Relaxed structures: Fm-3m BaS(100) on Fm-3m MnO(100)

2 cells of BaS(100) on 2 of MnO(100), with [010] along [01-1]; the film is strained by −1.7% and −3.6% in the plane and +1.2% along its normal. The learned potential PET-MAD placed the film on the substrate, for up to three pairs of terminations. DFT then relaxed up to 6 Å on each side of the interface, with the rest of the substrate held and the rest of the film rigid, and the same atoms of each slab alone.

The interface (12 Ba, 36 Mn, 36 O and 12 S atoms), relaxed in r2SCAN+rVV10:
96
Lattice="0 6.158 0 -6.2823 0 0 0 0 50.4" pbc="T T F"
O -4.712 1.037 6.79
O -1.571 1.037 6.79
Mn -3.141 2.577 6.79
Mn 0 2.577 6.79
O -4.712 4.116 6.79
O -1.571 4.116 6.79
Mn -3.141 5.656 6.79
Mn 0 5.656 6.79
Mn -4.712 1.1 8.989
Mn -1.571 1.1 8.989
O -3.141 2.639 8.989
O 0 2.639 8.989
Mn -4.712 4.179 8.989
Mn -1.571 4.179 8.989
O -3.141 5.718 8.989
O 0 5.718 8.989
O -4.712 1.163 11.187
O -1.571 1.163 11.187
Mn -3.141 2.702 11.187
Mn 0 2.702 11.187
O -4.712 4.242 11.187
O -1.571 4.242 11.187
Mn -3.141 5.781 11.187
Mn 0 5.781 11.187
Mn -4.712 1.226 13.386
Mn -1.571 1.226 13.386
O -3.141 2.765 13.386
O 0 2.765 13.386
Mn -4.712 4.304 13.386
Mn -1.571 4.304 13.386
O -3.141 5.844 13.386
O 0 5.844 13.386
O -4.712 1.288 15.584
O -1.571 1.288 15.584
Mn -3.141 2.828 15.584
Mn 0 2.828 15.584
O -4.712 4.367 15.584
O -1.571 4.367 15.584
Mn -3.141 5.907 15.584
Mn 0 5.907 15.584
Mn -4.712 1.351 17.782
Mn -1.571 1.351 17.782
O -3.141 2.891 17.782
O 0 2.891 17.782
Mn -4.712 4.43 17.782
Mn -1.571 4.43 17.782
O -3.141 5.97 17.782
O 0 5.97 17.782
O -4.71 1.415 19.993
O -1.574 1.414 19.993
Mn -3.142 2.953 19.971
Mn -0.001 2.956 20.011
O -4.715 4.493 19.993
O -1.569 4.494 19.993
Mn -3.142 6.035 20.011
Mn -0.001 6.032 19.971
Mn -4.724 1.476 22.213
Mn -1.562 1.475 22.213
O -3.142 3.017 22.169
O -0.003 3.011 22.201
Mn -4.703 4.554 22.213
Mn -1.583 4.555 22.213
O -3.144 6.09 22.201
O -0.001 6.096 22.169
Mn -0.001 0.025 24.212
Mn -3.142 3.103 24.212
O -4.71 1.537 24.426
O -1.578 1.532 24.426
O -4.719 4.611 24.426
O -1.569 4.616 24.426
Mn -3.147 0.011 24.688
Mn -0.006 3.09 24.688
S -3.182 0.01 27.437
Ba -0.047 0.012 27.395
Ba -3.188 3.091 27.395
S -0.041 3.089 27.437
Ba -3.191 0.019 30.624
S -0.05 0.019 30.614
S -3.191 3.098 30.614
Ba -0.05 3.098 30.624
S -3.192 0.02 33.853
Ba -0.051 0.02 33.853
Ba -3.192 3.099 33.853
S -0.051 3.099 33.853
Ba -3.192 0.02 37.084
S -0.051 0.02 37.084
S -3.192 3.099 37.084
Ba -0.051 3.099 37.084
S -3.189 0.024 40.328
Ba -0.046 0.022 40.319
Ba -3.187 3.101 40.319
S -0.048 3.103 40.328
Ba -3.187 0.018 43.502
S -0.045 0.02 43.48
S -3.186 3.099 43.48
Ba -0.046 3.097 43.502

The strained slab of Fm-3m BaS(100) alone (12 Ba and 12 S atoms), relaxed in r2SCAN+rVV10:
24
Lattice="0 6.158 0 -6.2823 0 0 0 0 30.24" pbc="T T F"
S -3.191 0.022 7.105
Ba -0.051 0.02 7.084
Ba -3.191 3.099 7.089
S -0.049 3.102 7.106
Ba -3.195 0.023 10.266
S -0.054 0.025 10.259
S -3.194 3.103 10.261
Ba -0.052 3.102 10.266
S -3.196 0.023 13.506
Ba -0.055 0.023 13.506
Ba -3.196 3.102 13.506
S -0.055 3.102 13.506
Ba -3.196 0.023 16.737
S -0.055 0.023 16.737
S -3.196 3.102 16.737
Ba -0.055 3.102 16.737
S -3.194 0.027 19.982
Ba -0.05 0.025 19.972
Ba -3.192 3.104 19.972
S -0.053 3.106 19.982
S -0.05 0.022 23.133
S -3.191 3.101 23.133
Ba -3.192 0.02 23.156
Ba -0.051 3.099 23.156
